Relaxed structures from a DFT study of the aqueous equilibrium [Pt(H2O)4]²⁺ + SO4²⁻ ⇌ [Pt(SO4)(H2O)3] + H2O; ligand, in any protonation state: sulfate

They can include metastable forms and fragments. Learned potentials proposed many of the starting structures.

A dissolved species (6 H, 7 O, 1 Pt and 1 S atoms, singlet), relaxed in B3LYP-D4 in a continuum of water:
15
pbc="F F F"
Pt 0.222 0.264 0.585
O -0.339 -2.315 -1.682
S -1.245 -1.17 -1.75
O -2.607 -1.525 -2.129
O -1.375 -0.549 -0.319
O -0.689 -0.096 -2.621
O -0.153 -0.958 2.194
O 1.783 1.122 1.644
O 0.651 1.412 -1.044
H -0.421 -0.456 2.986
H -0.889 -1.571 2.006
H 2.029 2.004 1.309
H 2.595 0.584 1.594
H 0.169 0.952 -1.814
H 0.268 2.303 -0.959

A dissolved species (4 H, 6 O, 1 Pt and 1 S atoms, singlet), relaxed in B3LYP-D4 in a continuum of water:
12
pbc="F F F"
Pt -0.055 0.063 -0.128
O 1.616 -0.033 1.025
S 0.926 -0.643 2.281
O -0.517 -0.702 1.697
O 0.993 0.269 3.399
O 1.427 -1.97 2.55
O -1.912 0.057 -1.044
O 0.724 0.856 -1.875
H -2.1 -0.794 -1.482
H -1.999 0.736 -1.738
H 0.459 1.784 -2.011
H 0.435 0.377 -2.674

A dissolved species (6 H, 7 O, 1 Pt and 1 S atoms, singlet), relaxed in B3LYP-D4 in a continuum of water:
15
pbc="F F F"
Pt 0.088 -0.616 0.213
O -0.681 1.186 0.65
S -0.296 2.443 -0.199
O -0.605 2.101 -1.616
O 1.131 2.708 -0.02
O -1.156 3.509 0.302
O 0.843 -2.519 -0.115
O 0.723 -0.737 2.162
O -0.452 -0.452 -1.745
H 0.408 -1.541 2.615
H -0.579 0.547 -1.891
H 1.356 -2.58 -0.941
H -1.312 -0.878 -1.914
H 0.136 -3.186 -0.193
H 0.397 0.015 2.691

A dissolved species (6 H, 7 O, 1 Pt and 1 S atoms, singlet), relaxed in B3LYP-D4 in a continuum of water:
15
pbc="F F F"
Pt -0.522 0.297 -0.2
O 0.758 -1.248 -0.277
S 1.959 -1.333 0.723
O 1.428 -1.468 2.079
O 2.732 -2.488 0.282
O 2.723 -0.064 0.57
O 1.003 1.65 -0.245
O -1.863 1.877 -0.183
O -2.059 -1.059 -0.062
H -2.68 1.676 0.31
H -2.604 -1.086 -0.871
H 1.174 1.962 -1.152
H -2.15 2.126 -1.08
H -1.72 -1.966 0.059
H 1.821 1.123 0.048

A dissolved species (6 H, 7 O, 1 Pt and 1 S atoms, singlet), relaxed in B3LYP-D4 in a continuum of water:
15
pbc="F F F"
Pt -0.872 0.308 0.495
O 0.583 1.179 -0.75
S 1.94 0.579 -0.952
O 2.517 0.154 0.314
O 2.752 1.414 -1.789
O 1.712 -0.736 -1.831
O -2.308 -0.407 1.651
O 0.449 0.168 2.053
O -2.226 0.511 -1.031
H 1.358 0.059 1.677
H 1.207 -1.414 -1.338
H -2.334 -1.365 1.499
H 0.27 -0.615 2.606
H -3.091 0.141 -0.77
H -1.959 0.026 -1.835

A dissolved species (6 H, 7 O, 1 Pt and 1 S atoms, singlet), relaxed in B3LYP-D4 in a continuum of water:
15
pbc="F F F"
Pt -0.523 0.299 -0.208
O 0.762 -1.241 -0.282
S 1.958 -1.322 0.725
O 1.42 -1.464 2.077
O 2.74 -2.472 0.286
O 2.716 -0.048 0.578
O 0.998 1.655 -0.265
O -1.872 1.872 -0.191
O -2.063 -1.053 -0.058
H -2.691 1.66 0.293
H -2.547 -1.157 -0.899
H 1.173 1.956 -1.175
H -2.155 2.125 -1.089
H -1.735 -1.944 0.17
H 1.816 1.133 0.038

A dissolved species (4 H, 6 O, 1 Pt and 1 S atoms, singlet), relaxed in B3LYP-D4 in a continuum of water:
12
pbc="F F F"
Pt -0.052 0.08 -0.135
O 1.618 -0.011 1.02
S 0.928 -0.622 2.275
O -0.513 -0.693 1.687
O 0.984 0.294 3.391
O 1.438 -1.945 2.55
O -1.911 0.079 -1.05
O 0.733 0.882 -1.875
H -2.205 -0.824 -1.273
H -1.938 0.58 -1.886
H 0.436 1.798 -2.03
H 0.481 0.382 -2.673

A dissolved species (4 H, 6 O, 1 Pt and 1 S atoms, singlet), relaxed in B3LYP-D4 in a continuum of water:
12
pbc="F F F"
Pt -0.054 0.046 -0.128
O 1.616 -0.063 1.024
S 0.922 -0.668 2.28
O -0.519 -0.726 1.693
O 0.988 0.247 3.396
O 1.42 -1.995 2.555
O -1.911 0.046 -1.044
O 0.727 0.847 -1.87
H -2.025 -0.719 -1.639
H -2.059 0.836 -1.597
H 0.462 1.777 -2.001
H 0.433 0.372 -2.67

A dissolved species with 12 outer waters (30 H, 19 O, 1 Pt and 1 S atoms, singlet), relaxed in B3LYP-D4 in a continuum of water:
51
pbc="F F F"
Pt 0.342 0.223 0.036
O 1.805 -0.99 0.753
S 3.089 -0.403 1.394
O 2.707 0.448 2.524
O 3.879 -1.566 1.802
O 3.767 0.383 0.334
O 1.654 1.421 -0.968
O -1.196 1.382 -0.677
O -0.958 -0.93 1.123
H -2.073 1.014 -0.342
H -1.913 -0.715 0.901
H 1.614 1.221 -1.971
H -1.245 1.413 -1.677
H -0.754 -1.899 0.979
H 2.564 1.192 -0.648
O 4.543 -3.51 -0.067
H 4.288 -2.89 0.654
H 3.819 -4.152 -0.109
O 0.102 0.163 3.587
H -0.34 -0.33 2.87
H 1.021 0.274 3.259
O -3.838 1.533 2.701
H -4.427 2.294 2.59
H -2.949 1.921 2.931
O -1.326 1.48 -3.33
H -1.607 2.344 -3.674
H -1.95 0.84 -3.709
O -5.373 -0.892 -0.808
H -5.41 -0.676 -1.753
H -5.385 -1.862 -0.78
O 1.393 0.828 -3.464
H 0.442 1.046 -3.569
H 1.42 -0.154 -3.343
O -1.369 2.499 3.256
H -1.074 2.931 2.421
H -0.788 1.709 3.368
O 1.588 -1.81 -2.738
H 1.036 -1.75 -1.94
H 2.517 -1.707 -2.402
O 0.215 -3.284 0.819
H 0.146 -3.715 -0.047
H 1.025 -2.736 0.768
O -3.213 0.186 0.465
H -3.992 -0.208 -0.001
H -3.544 0.686 1.26
O 4.152 -1.428 -1.885
H 4.354 -2.234 -1.355
H 4.087 -0.721 -1.211
O -0.668 3.711 0.836
H -0.89 2.992 0.208
H -1.288 4.427 0.63
